Relaxed point defects in BaTm2Te4 (Pnma)

Each is one defect in a periodic cell, named by the atoms that it adds and removes. Nearby atoms may have rearranged, and its site needn't be the most stable one. Unless it was free, the lattice is the bulk crystal's, which may come from another functional.

Te in place of one Ba atom (Ba11Te49Tm24, charge +2), relaxed in r2SCAN+rVV10:
84
Lattice="0 -13.2104 0 -13.6049 0 0 0 0 -16.0109" pbc="T T T"
Te -11.896 -5.509 -15.556
Te -11.864 -9.972 -15.52
Te -11.855 -1.045 -15.523
Te -8.056 -9.953 -14.777
Te -8.021 -5.505 -14.785
Te -8.048 -1.06 -14.777
Tm -1.091 -9.88 -14.528
Tm -1.112 -5.505 -14.482
Tm -1.086 -1.125 -14.524
Tm -6.002 -12.112 -14.323
Tm -6.015 -7.731 -14.265
Tm -6.014 -3.284 -14.269
Te -4.031 -5.507 -13.515
Te -3.996 -1.051 -13.451
Te -4.005 -9.96 -13.447
Ba -10.354 -3.273 -13.35
Ba -10.357 -7.743 -13.347
Te -10.477 -12.122 -12.71
Te -0.043 -12.105 -12.618
Te -0.378 -7.715 -12.575
Te -0.378 -3.292 -12.572
Te -7.466 -12.103 -11.576
Te -7.185 -7.721 -11.469
Te -7.182 -3.28 -11.471
Ba -3.605 -7.699 -10.758
Ba -3.599 -3.312 -10.76
Ba -3.533 -12.112 -10.707
Te -10.759 -10.021 -10.568
Te -10.839 -5.501 -10.565
Te -10.753 -0.955 -10.602
Tm -12.889 -7.63 -9.805
Tm -12.895 -3.39 -9.798
Tm -12.891 -12.102 -9.661
Tm -7.903 -5.5 -9.586
Tm -7.813 -9.893 -9.497
Tm -7.808 -1.107 -9.503
Te -1.231 -9.887 -9.242
Te -1.287 -5.507 -9.208
Te -1.22 -1.114 -9.243
Te -5.049 -9.939 -8.464
Te -5.107 -5.506 -8.464
Te -5.044 -1.073 -8.464
Te -8.505 -12.11 -7.552
Te -8.556 -7.714 -7.6
Te -8.562 -3.278 -7.61
Te -12.361 -7.72 -6.86
Te -12.363 -3.291 -6.859
Te -12.358 -12.11 -6.769
Tm -5.712 -7.704 -6.466
Tm -5.715 -3.307 -6.47
Tm -5.704 -12.109 -6.417
Tm -0.791 -9.9 -6.241
Tm -0.775 -5.501 -6.227
Tm -0.791 -1.106 -6.242
Te -2.772 -12.107 -5.503
Te -2.79 -7.697 -5.524
Te -2.791 -3.305 -5.53
Ba -10.032 -9.904 -5.261
Ba -10.054 -5.501 -5.28
Ba -10.036 -1.106 -5.256
Te -6.479 -5.505 -4.579
Te -6.443 -1.119 -4.552
Te -6.438 -9.891 -4.547
Te -13.229 -9.904 -3.459
Te -13.225 -5.514 -3.452
Te -13.232 -1.118 -3.459
Ba -3.243 -9.902 -2.737
Ba -3.257 -5.504 -2.739
Ba -3.241 -1.101 -2.737
Te -9.581 -12.109 -2.526
Te -9.579 -7.707 -2.506
Te -9.583 -3.305 -2.501
Tm -7.606 -9.917 -1.732
Tm -7.601 -5.508 -1.737
Tm -7.61 -1.095 -1.736
Tm -12.487 -12.111 -1.541
Tm -12.476 -7.729 -1.528
Tm -12.486 -3.292 -1.528
Te -5.564 -12.112 -1.244
Te -5.573 -7.715 -1.207
Te -5.578 -3.297 -1.211
Te -1.716 -12.11 -0.451
Te -1.711 -7.707 -0.467
Te -1.711 -3.302 -0.465

Te in place of one Ba atom (Ba11Te49Tm24, charge -2), loosely relaxed in r2SCAN+rVV10:
84
Lattice="0 -13.2104 0 -13.6049 0 0 0 0 -16.0109" pbc="T T T"
Te -11.921 -9.922 -15.597
Te -11.906 -5.514 -15.582
Te -11.913 -1.064 -15.631
Te -8.088 -9.924 -14.844
Te -8.072 -5.51 -14.828
Te -8.072 -1.086 -14.847
Tm -1.145 -9.852 -14.564
Tm -1.14 -5.495 -14.52
Tm -1.102 -1.038 -14.498
Tm -6.117 -12.103 -14.267
Tm -6.074 -7.734 -14.313
Tm -6.066 -3.26 -14.312
Te -4.081 -9.888 -13.57
Te -4.066 -5.499 -13.551
Te -4.053 -1.091 -13.555
Ba -10.385 -3.26 -13.371
Ba -10.4 -7.878 -13.286
Te -0.697 -11.97 -12.613
Te -0.395 -7.685 -12.602
Te -0.427 -3.314 -12.608
Te -11.137 -0.226 -12.085
Te -7.171 -7.687 -11.478
Te -7.194 -3.272 -11.475
Te -7.137 -12.1 -11.437
Ba -3.615 -12.083 -10.762
Ba -3.567 -7.713 -10.794
Ba -3.574 -3.287 -10.798
Te -10.836 -5.491 -10.59
Te -10.798 -9.822 -10.385
Tm -12.726 -12.124 -9.985
Tm -12.821 -7.718 -9.795
Tm -12.883 -3.352 -9.814
Tm -7.891 -9.9 -9.569
Tm -7.92 -5.491 -9.574
Te -10.66 -1.331 -9.611
Tm -7.694 -1.061 -9.506
Te -1.22 -9.916 -9.268
Te -1.201 -1.084 -9.292
Te -1.275 -5.514 -9.215
Te -5.058 -9.874 -8.454
Te -5.085 -5.486 -8.496
Te -4.955 -1.101 -8.391
Te -8.49 -7.674 -7.55
Te -8.418 -12.07 -7.514
Te -8.422 -3.323 -7.497
Te -12.367 -12.074 -6.893
Te -12.362 -7.676 -6.828
Te -12.377 -3.325 -6.813
Tm -5.676 -7.681 -6.487
Tm -5.638 -12.07 -6.436
Tm -5.633 -3.308 -6.441
Tm -0.766 -9.894 -6.313
Tm -0.774 -5.504 -6.261
Tm -0.746 -1.068 -6.315
Te -2.732 -12.091 -5.494
Te -2.767 -7.688 -5.506
Te -2.728 -3.279 -5.497
Ba -10.047 -9.895 -5.326
Ba -10.038 -5.492 -5.289
Ba -10.039 -1.075 -5.318
Te -6.409 -9.87 -4.556
Te -6.409 -5.5 -4.557
Te -6.404 -1.09 -4.56
Te -13.23 -9.896 -3.515
Te -13.222 -5.493 -3.475
Te -13.223 -1.084 -3.511
Ba -3.237 -9.884 -2.76
Ba -3.23 -5.47 -2.762
Ba -3.225 -1.081 -2.746
Te -9.566 -12.094 -2.574
Te -9.572 -7.695 -2.559
Te -9.576 -3.285 -2.547
Tm -7.596 -5.493 -1.765
Tm -7.588 -9.9 -1.745
Tm -7.586 -1.083 -1.747
Tm -12.486 -12.085 -1.561
Tm -12.493 -7.73 -1.557
Tm -12.512 -3.27 -1.55
Te -5.564 -7.678 -1.252
Te -5.563 -3.303 -1.252
Te -5.558 -12.093 -1.226
Te -1.726 -12.086 -0.534
Te -1.739 -7.656 -0.538
Te -1.729 -3.277 -0.49

Te in place of one Ba atom (Ba11Te49Tm24, charge -4), relaxed in r2SCAN+rVV10:
84
Lattice="0 -13.2104 0 -13.6049 0 0 0 0 -16.0109" pbc="T T T"
Te -11.953 -9.959 -15.671
Te -11.955 -1.05 -15.667
Te -11.856 -5.51 -15.501
Te -8.025 -9.933 -14.901
Te -8.023 -1.067 -14.9
Te -8.132 -5.498 -14.792
Tm -1.139 -1.087 -14.551
Tm -1.14 -9.921 -14.55
Tm -1.075 -5.503 -14.489
Tm -6.065 -12.104 -14.252
Tm -6.106 -7.69 -14.317
Tm -6.101 -3.306 -14.316
Te -4.066 -9.865 -13.58
Te -4.065 -1.134 -13.58
Te -4.036 -5.503 -13.525
Ba -10.457 -8.448 -13.015
Ba -10.451 -2.577 -13.02
Te -0.695 -12.11 -12.659
Te -0.386 -7.74 -12.579
Te -0.388 -3.269 -12.579
Te -10.584 -12.104 -12.53
Te -7.18 -7.731 -11.469
Te -7.181 -3.281 -11.469
Te -6.895 -12.115 -11.376
Ba -3.562 -7.744 -10.783
Ba -3.561 -3.259 -10.787
Ba -3.511 -12.107 -10.735
Te -10.869 -5.504 -10.648
Tm -12.422 -12.107 -10.288
Te -10.779 -9.61 -9.757
Te -10.778 -1.396 -9.768
Tm -12.876 -7.632 -9.718
Tm -12.877 -3.373 -9.718
Tm -7.991 -5.506 -9.591
Tm -7.84 -9.943 -9.549
Tm -7.837 -1.074 -9.545
Te -1.156 -9.949 -9.306
Te -1.154 -1.057 -9.305
Te -1.346 -5.499 -9.175
Te -5.125 -5.504 -8.533
Te -5.024 -9.884 -8.429
Te -5.022 -1.127 -8.428
Te -8.417 -12.112 -7.521
Te -8.432 -7.659 -7.509
Te -8.435 -3.35 -7.51
Te -12.365 -12.112 -6.956
Te -12.415 -7.64 -6.741
Te -12.411 -3.371 -6.744
Tm -5.628 -12.112 -6.463
Tm -5.651 -7.675 -6.473
Tm -5.651 -3.335 -6.471
Tm -0.749 -9.933 -6.343
Tm -0.747 -1.079 -6.342
Tm -0.807 -5.506 -6.228
Te -2.733 -12.11 -5.491
Te -2.764 -7.723 -5.49
Te -2.763 -3.287 -5.49
Ba -10.083 -9.908 -5.397
Ba -10.08 -1.101 -5.393
Ba -10.037 -5.505 -5.284
Te -6.406 -9.9 -4.585
Te -6.408 -1.111 -4.585
Te -6.399 -5.505 -4.535
Te -13.244 -9.875 -3.519
Te -13.242 -1.142 -3.518
Te -13.248 -5.502 -3.441
Ba -3.232 -9.893 -2.757
Ba -3.23 -1.111 -2.757
Ba -3.231 -5.5 -2.748
Te -9.58 -12.11 -2.63
Te -9.58 -7.716 -2.571
Te -9.576 -3.295 -2.571
Tm -7.59 -9.919 -1.79
Tm -7.59 -1.093 -1.788
Tm -7.611 -5.508 -1.715
Tm -12.522 -12.113 -1.617
Tm -12.499 -7.69 -1.5
Tm -12.489 -3.324 -1.494
Te -5.556 -12.112 -1.251
Te -5.564 -7.695 -1.258
Te -5.564 -3.315 -1.259
Te -1.757 -12.11 -0.565
Te -1.743 -7.675 -0.494
Te -1.74 -3.333 -0.492

Te in place of one Ba atom (Ba11Te49Tm24, charge -1, atomic moments summing to 0.6 μB), relaxed in r2SCAN+rVV10:
84
Lattice="0 -13.2104 0 -13.6049 0 0 0 0 -16.0109" pbc="T T T"
Te -11.917 -1.082 -15.652
Te -11.889 -9.953 -15.583
Te -11.891 -5.507 -15.568
Te -8.058 -9.915 -14.83
Te -8.068 -5.501 -14.802
Te -8.069 -1.081 -14.845
Tm -1.092 -9.866 -14.563
Tm -1.119 -1.096 -14.57
Tm -1.112 -5.499 -14.501
Tm -6.1 -12.107 -14.279
Tm -6.046 -7.725 -14.305
Tm -6.061 -3.266 -14.31
Te -4.031 -9.928 -13.543
Te -4.041 -5.488 -13.531
Te -4.041 -1.087 -13.546
Ba -10.39 -7.861 -13.289
Ba -10.386 -3.214 -13.328
Te -0.539 -12.086 -12.613
Te -0.395 -7.702 -12.588
Te -0.375 -3.269 -12.599
Te -10.967 -13.134 -12.226
Te -7.179 -12.101 -11.451
Te -7.165 -7.689 -11.478
Te -7.199 -3.268 -11.476
Ba -3.598 -7.724 -10.792
Ba -3.583 -3.28 -10.788
Ba -3.6 -12.106 -10.749
Te -10.859 -5.501 -10.576
Te -10.795 -9.761 -10.341
Tm -12.708 -12.037 -9.906
Te -10.74 -1.31 -9.851
Tm -12.842 -7.708 -9.776
Tm -12.96 -3.448 -9.783
Tm -7.884 -9.89 -9.556
Tm -7.933 -5.494 -9.581
Tm -7.698 -1.061 -9.508
Te -1.235 -9.923 -9.261
Te -1.181 -1.074 -9.299
Te -1.335 -5.55 -9.195
Te -5.064 -9.885 -8.454
Te -5.11 -5.482 -8.495
Te -4.961 -1.099 -8.394
Te -8.495 -7.672 -7.551
Te -8.451 -12.089 -7.536
Te -8.48 -3.29 -7.545
Te -12.367 -12.084 -6.865
Te -12.375 -7.676 -6.815
Te -12.368 -3.307 -6.842
Tm -5.687 -7.68 -6.482
Tm -5.661 -12.073 -6.435
Tm -5.667 -3.308 -6.449
Tm -0.772 -9.895 -6.296
Tm -0.774 -1.073 -6.317
Tm -0.779 -5.506 -6.24
Te -2.75 -12.09 -5.502
Te -2.774 -7.694 -5.514
Te -2.754 -3.286 -5.509
Ba -10.044 -9.89 -5.316
Ba -10.037 -5.493 -5.288
Ba -10.042 -1.076 -5.295
Te -6.421 -9.875 -4.558
Te -6.43 -5.494 -4.556
Te -6.415 -1.091 -4.562
Te -13.232 -9.894 -3.503
Te -13.226 -5.513 -3.469
Te -13.24 -1.097 -3.518
Ba -3.239 -9.885 -2.756
Ba -3.239 -5.489 -2.765
Ba -3.233 -1.089 -2.755
Te -9.568 -12.093 -2.566
Te -9.573 -7.696 -2.546
Te -9.573 -3.292 -2.548
Tm -7.59 -1.086 -1.751
Tm -7.588 -9.902 -1.741
Tm -7.602 -5.495 -1.747
Tm -12.487 -12.101 -1.575
Tm -12.498 -3.285 -1.565
Tm -12.482 -7.738 -1.533
Te -5.557 -12.101 -1.23
Te -5.56 -7.679 -1.246
Te -5.565 -3.304 -1.249
Te -1.726 -12.089 -0.522
Te -1.728 -7.672 -0.505
Te -1.728 -3.316 -0.502

Te in place of one Ba atom (Ba11Te49Tm24, charge -3, atomic moments summing to 0.6 μB), relaxed in r2SCAN+rVV10:
84
Lattice="0 -13.2104 0 -13.6049 0 0 0 0 -16.0109" pbc="T T T"
Te -11.942 -9.936 -15.678
Te -11.943 -1.075 -15.677
Te -11.848 -5.509 -15.496
Te -8.04 -9.92 -14.883
Te -8.038 -1.084 -14.883
Te -8.121 -5.5 -14.776
Tm -1.125 -9.899 -14.558
Tm -1.125 -1.107 -14.557
Tm -1.07 -5.503 -14.481
Tm -6.096 -12.105 -14.267
Tm -6.088 -7.695 -14.307
Tm -6.088 -3.304 -14.306
Te -4.061 -9.895 -13.561
Te -4.059 -1.108 -13.562
Te -4.031 -5.503 -13.523
Ba -10.441 -8.251 -13.089
Ba -10.438 -2.759 -13.088
Te -10.807 -12.113 -12.658
Te -0.617 -12.108 -12.657
Te -0.374 -7.739 -12.575
Te -0.382 -3.268 -12.572
Te -7.163 -7.725 -11.461
Te -7.165 -3.284 -11.46
Te -7.153 -12.109 -11.423
Ba -3.579 -12.109 -10.77
Ba -3.555 -7.739 -10.779
Ba -3.552 -3.266 -10.782
Te -10.856 -5.502 -10.616
Tm -12.504 -12.11 -10.17
Te -10.756 -9.652 -9.862
Te -10.757 -1.356 -9.857
Tm -12.86 -7.653 -9.722
Tm -12.862 -3.353 -9.72
Tm -7.961 -5.505 -9.581
Tm -7.821 -9.908 -9.503
Tm -7.822 -1.1 -9.503
Te -1.163 -9.965 -9.309
Te -1.166 -1.04 -9.308
Te -1.317 -5.501 -9.19
Te -5.105 -5.504 -8.515
Te -5.006 -9.897 -8.429
Te -5.008 -1.115 -8.431
Te -8.415 -12.108 -7.504
Te -8.433 -7.654 -7.499
Te -8.436 -3.353 -7.501
Te -12.358 -12.11 -6.938
Te -12.403 -7.655 -6.759
Te -12.401 -3.361 -6.757
Tm -5.645 -7.679 -6.463
Tm -5.647 -3.332 -6.463
Tm -5.628 -12.112 -6.446
Tm -0.752 -9.933 -6.336
Tm -0.75 -1.08 -6.336
Tm -0.802 -5.507 -6.237
Te -2.729 -12.111 -5.485
Te -2.756 -7.721 -5.492
Te -2.756 -3.287 -5.495
Ba -10.072 -9.905 -5.374
Ba -10.071 -1.103 -5.375
Ba -10.04 -5.505 -5.28
Te -6.401 -9.897 -4.573
Te -6.404 -1.113 -4.575
Te -6.397 -5.506 -4.532
Te -13.237 -9.878 -3.519
Te -13.247 -5.505 -3.454
Te -13.235 -1.138 -3.518
Ba -3.229 -9.896 -2.751
Ba -3.233 -5.501 -2.75
Ba -3.227 -1.109 -2.751
Te -9.574 -12.111 -2.615
Te -9.573 -7.713 -2.565
Te -9.571 -3.3 -2.564
Tm -7.59 -9.918 -1.78
Tm -7.59 -1.097 -1.78
Tm -7.608 -5.509 -1.716
Tm -12.512 -12.112 -1.616
Tm -12.489 -7.685 -1.518
Tm -12.484 -3.33 -1.515
Te -5.558 -12.112 -1.239
Te -5.562 -7.696 -1.247
Te -5.563 -3.316 -1.247
Te -1.745 -12.11 -0.545
Te -1.734 -7.672 -0.491
Te -1.731 -3.335 -0.489

Te in place of one Tm atom (Ba12Te49Tm23, charge +1), relaxed in r2SCAN+rVV10:
84
Lattice="0 -13.2104 0 -13.6049 0 0 0 0 -16.0109" pbc="T T T"
Te -11.918 -9.927 -15.587
Te -11.92 -1.084 -15.587
Te -11.876 -5.508 -15.514
Te -8.047 -9.907 -14.804
Te -8.036 -5.505 -14.802
Te -8.044 -1.101 -14.805
Tm -1.12 -5.505 -14.46
Tm -1.118 -9.876 -14.446
Tm -1.118 -1.134 -14.443
Tm -6.029 -12.106 -14.256
Tm -6.016 -7.702 -14.258
Tm -6.013 -3.304 -14.26
Te -4.022 -9.919 -13.513
Te -4.026 -5.505 -13.485
Te -4.023 -1.09 -13.512
Ba -10.367 -12.113 -13.284
Ba -10.349 -7.718 -13.261
Ba -10.334 -3.297 -13.262
Te -0.385 -12.107 -12.568
Te -0.342 -7.707 -12.555
Te -0.342 -3.3 -12.554
Te -7.175 -12.11 -11.463
Te -7.159 -7.707 -11.462
Te -7.157 -3.303 -11.461
Ba -3.576 -12.112 -10.73
Ba -3.564 -7.707 -10.727
Ba -3.559 -3.305 -10.726
Te -10.823 -9.914 -10.516
Te -10.813 -5.505 -10.504
Te -10.82 -1.096 -10.516
Tm -12.814 -12.11 -9.771
Tm -12.8 -7.707 -9.741
Tm -12.798 -3.3 -9.744
Tm -7.899 -9.906 -9.552
Tm -7.896 -1.103 -9.551
Tm -7.886 -5.505 -9.548
Te -1.234 -9.907 -9.239
Te -1.218 -5.503 -9.216
Te -1.231 -1.1 -9.237
Te -5.085 -9.912 -8.454
Te -5.073 -5.509 -8.451
Te -5.083 -1.105 -8.453
Te -8.51 -12.11 -7.563
Te -8.512 -7.701 -7.559
Te -8.511 -3.308 -7.56
Te -12.367 -12.113 -6.797
Te -12.378 -7.73 -6.767
Te -12.39 -3.293 -6.763
Tm -5.7 -12.112 -6.466
Tm -5.699 -7.708 -6.462
Tm -5.696 -3.308 -6.462
Tm -0.808 -9.938 -6.299
Tm -0.796 -5.516 -6.254
Tm -0.811 -1.077 -6.298
Te -2.775 -12.11 -5.471
Te -2.768 -7.721 -5.486
Te -2.764 -3.296 -5.493
Ba -10.012 -9.902 -5.31
Ba -10.034 -5.505 -5.287
Ba -10.012 -1.112 -5.314
Te -6.438 -9.914 -4.548
Te -6.424 -5.508 -4.548
Te -6.434 -1.102 -4.548
Te -13.215 -9.875 -3.455
Te -13.233 -5.506 -3.452
Te -13.208 -1.14 -3.458
Ba -3.269 -9.882 -2.739
Ba -3.24 -5.503 -2.728
Ba -3.265 -1.126 -2.744
Te -9.553 -12.114 -2.563
Te -9.583 -7.704 -2.516
Te -9.581 -3.309 -2.516
Tm -7.595 -5.511 -1.756
Tm -7.592 -9.889 -1.746
Tm -7.587 -1.131 -1.747
Te -12.538 -12.11 -1.627
Tm -12.486 -7.661 -1.506
Tm -12.481 -3.351 -1.501
Te -5.551 -12.112 -1.204
Te -5.567 -7.705 -1.206
Te -5.565 -3.313 -1.208
Te -1.687 -12.111 -0.527
Te -1.712 -7.695 -0.453
Te -1.71 -3.312 -0.453

Te in place of one Tm atom (Ba12Te49Tm23, charge -1), relaxed in r2SCAN+rVV10:
84
Lattice="0 -13.2104 0 -13.6049 0 0 0 0 -16.0109" pbc="T T T"
Te -11.933 -9.919 -15.574
Te -11.934 -1.093 -15.576
Te -11.927 -5.507 -15.537
Te -8.111 -9.928 -14.786
Te -8.07 -5.504 -14.803
Te -8.112 -1.073 -14.785
Tm -1.184 -9.921 -14.56
Tm -1.184 -1.084 -14.561
Tm -1.149 -5.503 -14.461
Tm -6.074 -12.105 -14.256
Tm -6.063 -7.718 -14.259
Tm -6.067 -3.284 -14.257
Te -4.087 -9.891 -13.52
Te -4.072 -5.501 -13.471
Te -4.088 -1.113 -13.522
Ba -10.4 -7.707 -13.337
Ba -10.401 -3.307 -13.339
Ba -10.615 -12.112 -13.161
Te -0.661 -12.106 -12.782
Te -0.387 -7.729 -12.583
Te -0.387 -3.274 -12.583
Te -7.181 -3.302 -11.45
Te -7.175 -12.108 -11.445
Te -7.175 -7.709 -11.449
Ba -3.508 -12.107 -10.773
Ba -3.517 -7.741 -10.742
Ba -3.518 -3.26 -10.748
Te -10.822 -5.509 -10.55
Te -10.681 -9.764 -10.476
Te -10.675 -1.251 -10.479
Te -12.356 -12.119 -9.912
Tm -12.835 -7.694 -9.771
Tm -12.833 -3.32 -9.771
Tm -7.784 -9.911 -9.501
Tm -7.908 -5.506 -9.539
Tm -7.781 -1.095 -9.501
Te -1.035 -10.047 -9.267
Te -1.035 -0.964 -9.269
Te -1.248 -5.501 -9.212
Te -5.079 -5.502 -8.485
Te -4.977 -9.916 -8.426
Te -4.975 -1.094 -8.428
Te -8.513 -12.109 -7.556
Te -8.476 -7.704 -7.533
Te -8.472 -3.302 -7.536
Te -12.351 -7.695 -6.812
Te -12.348 -3.314 -6.813
Tm -5.659 -7.695 -6.459
Tm -5.657 -3.313 -6.456
Te -12.363 -12.11 -6.383
Tm -5.69 -12.109 -6.431
Tm -0.737 -9.956 -6.255
Tm -0.733 -1.047 -6.253
Tm -0.761 -5.502 -6.246
Te -2.788 -12.108 -5.486
Te -2.749 -7.709 -5.509
Te -2.747 -3.295 -5.508
Ba -10.055 -9.896 -5.257
Ba -10.037 -5.503 -5.28
Ba -10.052 -1.111 -5.256
Te -6.437 -9.895 -4.545
Te -6.425 -5.504 -4.548
Te -6.437 -1.113 -4.544
Te -13.225 -5.508 -3.459
Te -13.276 -9.838 -3.415
Te -13.276 -1.176 -3.414
Ba -3.25 -5.501 -2.758
Ba -3.255 -9.886 -2.749
Ba -3.253 -1.114 -2.747
Te -9.596 -12.11 -2.508
Te -9.598 -7.698 -2.496
Te -9.597 -3.312 -2.494
Tm -7.607 -5.508 -1.751
Tm -7.617 -9.914 -1.734
Tm -7.617 -1.099 -1.732
Tm -12.537 -12.11 -1.588
Tm -12.532 -7.696 -1.521
Tm -12.53 -3.317 -1.522
Te -5.597 -12.11 -1.207
Te -5.596 -7.708 -1.204
Te -5.597 -3.304 -1.203
Te -1.767 -12.107 -0.596
Te -1.76 -7.66 -0.484
Te -1.762 -3.346 -0.482

Te in place of one Tm atom (Ba12Te49Tm23, charge -3), loosely relaxed in r2SCAN+rVV10:
84
Lattice="0 -13.2104 0 -13.6049 0 0 0 0 -16.0109" pbc="T T T"
Te -11.911 -9.915 -15.59
Te -11.95 -5.497 -15.601
Te -11.906 -1.095 -15.589
Te -8.057 -9.92 -14.806
Te -8.027 -5.496 -14.821
Te -8.056 -1.087 -14.808
Tm -1.162 -5.501 -14.488
Tm -1.109 -9.979 -14.441
Tm -1.106 -1.029 -14.447
Tm -6.014 -12.107 -14.241
Tm -6.04 -7.719 -14.197
Tm -6.036 -3.281 -14.205
Te -4.035 -9.908 -13.515
Te -4.058 -5.503 -13.483
Te -4.032 -1.099 -13.521
Ba -10.378 -7.638 -13.446
Ba -10.38 -3.348 -13.392
Ba -10.442 -12.111 -13.256
Te -0.376 -12.11 -12.581
Te -0.432 -7.686 -12.598
Te -0.431 -3.313 -12.593
Te -7.053 -12.126 -11.462
Te -7.146 -7.749 -11.424
Te -7.16 -3.294 -11.431
Ba -3.406 -12.108 -10.694
Ba -3.607 -7.74 -10.697
Ba -3.608 -3.263 -10.702
Te -10.725 -9.208 -10.557
Te -10.903 -5.491 -10.58
Te -10.729 -1.649 -10.548
Te -10.917 -11.996 -10.049
Tm -13.025 -7.626 -9.742
Tm -12.983 -3.336 -9.749
Tm -7.993 -5.523 -9.57
Tm -8.12 -10.085 -9.534
Tm -8.052 -0.987 -9.53
Te -1.242 -9.866 -9.234
Te -1.397 -5.477 -9.163
Te -1.248 -1.138 -9.233
Te -5.187 -9.942 -8.479
Te -5.171 -5.509 -8.464
Te -5.156 -1.087 -8.462
Te -8.513 -7.73 -7.516
Te -8.513 -3.305 -7.524
Te -8.408 -12.141 -7.299
Te -12.4 -7.675 -6.799
Te -12.395 -3.342 -6.796
Te -12.398 -12.117 -6.644
Tm -5.7 -7.734 -6.48
Tm -5.701 -3.293 -6.472
Tm -5.602 -12.114 -6.425
Tm -0.765 -9.953 -6.347
Tm -0.765 -1.062 -6.348
Tm -0.821 -5.507 -6.231
Te -2.789 -7.715 -5.47
Te -2.787 -3.299 -5.469
Te -2.747 -12.111 -5.441
Ba -10.12 -9.915 -5.273
Ba -10.049 -5.512 -5.306
Ba -10.124 -1.113 -5.267
Te -6.413 -9.897 -4.521
Te -6.428 -5.514 -4.545
Te -6.413 -1.126 -4.519
Te -13.276 -9.872 -3.451
Te -13.244 -5.506 -3.456
Te -13.287 -1.142 -3.446
Ba -3.245 -9.895 -2.736
Ba -3.249 -5.504 -2.722
Ba -3.244 -1.112 -2.735
Te -9.592 -12.117 -2.504
Te -9.599 -7.704 -2.5
Te -9.597 -3.319 -2.499
Tm -7.595 -9.911 -1.756
Tm -7.585 -5.516 -1.773
Tm -7.593 -1.116 -1.757
Tm -12.536 -12.111 -1.587
Tm -12.552 -7.719 -1.552
Tm -12.55 -3.286 -1.552
Te -5.58 -12.116 -1.207
Te -5.58 -7.711 -1.174
Te -5.579 -3.315 -1.178
Te -1.743 -12.107 -0.516
Te -1.747 -7.719 -0.459
Te -1.748 -3.287 -0.461

Te in place of one Tm atom (Ba12Te49Tm23, charge -2, atomic moments summing to 0.6 μB), loosely relaxed in r2SCAN+rVV10:
84
Lattice="0 -13.2104 0 -13.6049 0 0 0 0 -16.0109" pbc="T T T"
Te -11.919 -9.923 -15.585
Te -11.956 -5.485 -15.627
Te -11.912 -1.079 -15.585
Te -8.091 -9.928 -14.787
Te -8.036 -5.49 -14.812
Te -8.088 -1.082 -14.789
Tm -1.132 -9.972 -14.455
Tm -1.168 -5.493 -14.504
Tm -1.125 -1.026 -14.461
Tm -6.056 -12.107 -14.218
Tm -6.055 -7.725 -14.201
Tm -6.041 -3.272 -14.218
Te -4.059 -9.92 -13.494
Ba -10.403 -7.627 -13.464
Te -4.063 -5.502 -13.493
Te -4.053 -1.084 -13.495
Ba -10.403 -3.342 -13.387
Ba -10.514 -12.103 -13.153
Te -0.426 -12.104 -12.585
Te -0.436 -7.679 -12.614
Te -0.424 -3.307 -12.605
Te -7.21 -12.135 -11.432
Te -7.169 -7.751 -11.426
Te -7.164 -3.323 -11.436
Ba -3.426 -12.103 -10.69
Ba -3.607 -7.731 -10.709
Ba -3.593 -3.269 -10.716
Te -10.73 -9.289 -10.598
Te -10.888 -5.488 -10.58
Te -10.706 -1.556 -10.536
Te -11.233 -11.976 -9.82
Tm -13.013 -7.61 -9.77
Tm -12.959 -3.334 -9.772
Tm -7.977 -5.539 -9.567
Tm -8.075 -10.038 -9.487
Tm -7.937 -1.095 -9.491
Te -1.238 -9.854 -9.255
Te -1.217 -1.124 -9.262
Te -1.379 -5.468 -9.174
Te -5.164 -9.94 -8.474
Te -5.156 -5.515 -8.465
Te -5.092 -1.102 -8.437
Te -8.52 -7.726 -7.508
Te -8.507 -3.333 -7.511
Te -8.387 -12.169 -7.336
Te -12.376 -7.677 -6.83
Te -12.371 -3.34 -6.821
Te -12.361 -12.113 -6.707
Tm -5.696 -7.733 -6.479
Tm -5.69 -3.311 -6.458
Tm -5.587 -12.112 -6.408
Tm -0.783 -9.897 -6.374
Tm -0.781 -1.112 -6.378
Tm -0.797 -5.506 -6.241
Te -2.713 -12.109 -5.472
Te -2.78 -7.707 -5.485
Te -2.774 -3.305 -5.48
Ba -10.07 -9.915 -5.264
Ba -10.049 -5.518 -5.281
Ba -10.077 -1.128 -5.262
Te -6.403 -9.9 -4.516
Te -6.423 -5.525 -4.54
Te -6.396 -1.128 -4.513
Te -13.254 -9.896 -3.495
Te -13.234 -5.504 -3.464
Te -13.259 -1.105 -3.496
Ba -3.234 -9.899 -2.743
Ba -3.243 -5.505 -2.722
Ba -3.239 -1.104 -2.747
Te -9.578 -12.119 -2.512
Te -9.589 -7.711 -2.493
Te -9.585 -3.315 -2.498
Tm -7.58 -5.517 -1.759
Tm -7.588 -9.918 -1.733
Tm -7.587 -1.11 -1.737
Tm -12.521 -12.107 -1.588
Tm -12.541 -7.732 -1.569
Tm -12.537 -3.264 -1.575
Te -5.573 -12.116 -1.175
Te -5.576 -7.717 -1.168
Te -5.574 -3.31 -1.177
Te -1.736 -12.106 -0.532
Te -1.736 -7.722 -0.478
Te -1.736 -3.273 -0.483
